Relaxed structures: I4/mmm MoSi2(101) on P21/c As2Se3(010)

4 cells of MoSi2(101) on 1 of As2Se3(010), with [1-1-1] along [100]; the film is strained by +1.4% and −4.7% in the plane and +0.6% along its normal. The learned potential PET-MAD placed the film on the substrate, for up to three pairs of terminations. DFT then relaxed up to 6 Å on each side of the interface, with the rest of the substrate held and the rest of the film rigid, and the same atoms of each slab alone.

The interface (20 As, 16 Mo, 30 Se and 32 Si atoms), relaxed in r2SCAN+rVV10:
98
Lattice="4.3063 0 0 -0.1093 12.1222 0 0 0 50.4" pbc="T T F"
Se 2.314 10.37 7.39
Se 2.379 4.961 7.545
As 3.853 12.05 8.239
As 3.94 3.297 8.381
Se 0.331 7.639 8.438
Se 2.532 1.573 9.378
As 1.745 9.346 9.473
As 1.745 6.024 9.592
Se 0.171 11.004 10.297
Se 0.216 4.325 10.474
Se 4.123 7.921 12.374
Se 4.177 1.185 12.659
As 2.615 6.195 13.221
As 2.608 2.859 13.44
Se 1.805 10.65 13.486
Se 4.013 4.589 14.446
As 0.4 8.92 14.493
As 0.517 0.134 14.711
Se 1.97 7.246 15.274
Se 2.025 1.86 15.559
Se 2.172 10.262 17.365
Se 2.227 4.877 17.65
As 3.68 11.988 18.212
As 3.797 3.203 18.431
Se 0.184 7.533 18.477
Se 2.391 1.472 19.437
As 1.589 9.264 19.484
As 1.582 5.927 19.702
Se 0.02 10.938 20.265
Se 0.074 4.201 20.55
Se 4.123 7.921 22.356
Se 4.177 1.185 22.641
As 2.615 6.195 23.203
As 2.608 2.859 23.422
Se 1.805 10.65 23.468
Se 4.013 4.589 24.428
As 0.4 8.92 24.475
As 0.517 0.134 24.693
Se 1.97 7.246 25.256
Se 2.025 1.86 25.541
Se 1.462 10.59 27.662
Se 1.71 4.992 27.817
As 3.083 0.011 28.172
As 3.161 3.376 28.262
Se 1.708 1.73 29.604
Se 3.813 7.824 29.86
Se 0.011 3.828 30.708
As 1.996 9.294 30.657
As 1.424 5.807 30.762
Se 3.611 11.4 30.78
Si 1.903 1.896 32.242
Si 4.005 7.944 32.233
Si 2.957 5.082 32.427
Si 0.77 11.032 32.468
Mo 4 2.917 33.192
Mo 1.788 8.938 33.256
Mo 2.834 11.969 33.265
Mo 0.738 5.919 33.35
Si 0.756 0.754 34.204
Si 1.816 3.752 34.193
Si 3.902 9.779 34.218
Si 2.873 6.814 34.255
Si 2.9 1.595 35.161
Si 3.952 4.601 35.201
Si 0.7 7.651 35.205
Si 1.743 10.68 35.192
Mo 0.734 2.463 36.194
Mo 1.788 5.486 36.228
Mo 2.831 8.534 36.221
Mo 3.88 11.562 36.199
Si 1.823 0.315 37.197
Si 2.875 3.339 37.201
Si 3.925 6.372 37.203
Si 0.666 9.41 37.202
Si 3.971 1.165 38.192
Si 0.714 4.196 38.192
Si 1.764 7.227 38.192
Si 2.813 10.257 38.192
Mo 1.814 2.038 39.165
Mo 2.863 5.068 39.165
Mo 3.912 8.099 39.165
Mo 0.655 11.129 39.165
Si 3.949 2.914 40.196
Si 0.691 5.944 40.196
Si 1.741 8.975 40.196
Si 2.79 12.005 40.196
Si 0.727 0.748 41.169
Si 1.776 3.778 41.169
Si 2.825 6.809 41.169
Si 3.874 9.839 41.169
Mo 2.847 1.637 42.094
Mo 3.897 4.668 42.094
Mo 0.639 7.698 42.094
Mo 1.689 10.729 42.094
Si 0.682 2.542 43.026
Si 1.731 5.573 43.026
Si 2.781 8.604 43.026
Si 3.83 11.634 43.026

The strained slab of I4/mmm MoSi2(101) alone (16 Mo and 32 Si atoms), relaxed in r2SCAN+rVV10:
48
Lattice="4.3063 0 0 -0.1093 12.1222 0 0 0 24" pbc="T T F"
Si 1.897 1.958 6.676
Si 2.946 4.989 6.676
Si 3.995 8.02 6.676
Si 0.738 11.05 6.676
Mo 4.026 2.87 7.581
Mo 0.769 5.901 7.581
Mo 1.819 8.931 7.581
Mo 2.868 11.962 7.581
Si 0.783 0.723 8.511
Si 1.832 3.753 8.511
Si 2.882 6.784 8.511
Si 3.931 9.815 8.511
Si 2.924 1.591 9.476
Si 3.973 4.621 9.476
Si 0.716 7.652 9.476
Si 1.765 10.682 9.476
Mo 0.764 2.463 10.516
Mo 1.814 5.494 10.516
Mo 2.863 8.525 10.516
Mo 3.912 11.555 10.516
Si 1.857 0.309 11.501
Si 2.907 3.339 11.501
Si 3.956 6.37 11.501
Si 0.699 9.4 11.501
Si 4 1.161 12.492
Si 0.743 4.192 12.492
Si 1.793 7.223 12.492
Si 2.842 10.253 12.492
Mo 1.843 2.034 13.466
Mo 2.892 5.064 13.466
Mo 3.941 8.095 13.466
Mo 0.684 11.125 13.466
Si 3.977 2.91 14.496
Si 0.72 5.94 14.496
Si 1.77 8.971 14.496
Si 2.819 12.001 14.496
Si 0.756 0.744 15.47
Si 1.805 3.774 15.47
Si 2.854 6.805 15.47
Si 3.903 9.835 15.47
Mo 2.876 1.633 16.394
Mo 3.926 4.664 16.394
Mo 0.669 7.694 16.394
Mo 1.718 10.725 16.394
Si 0.711 2.538 17.326
Si 1.76 5.569 17.326
Si 2.81 8.6 17.326
Si 3.859 11.63 17.326
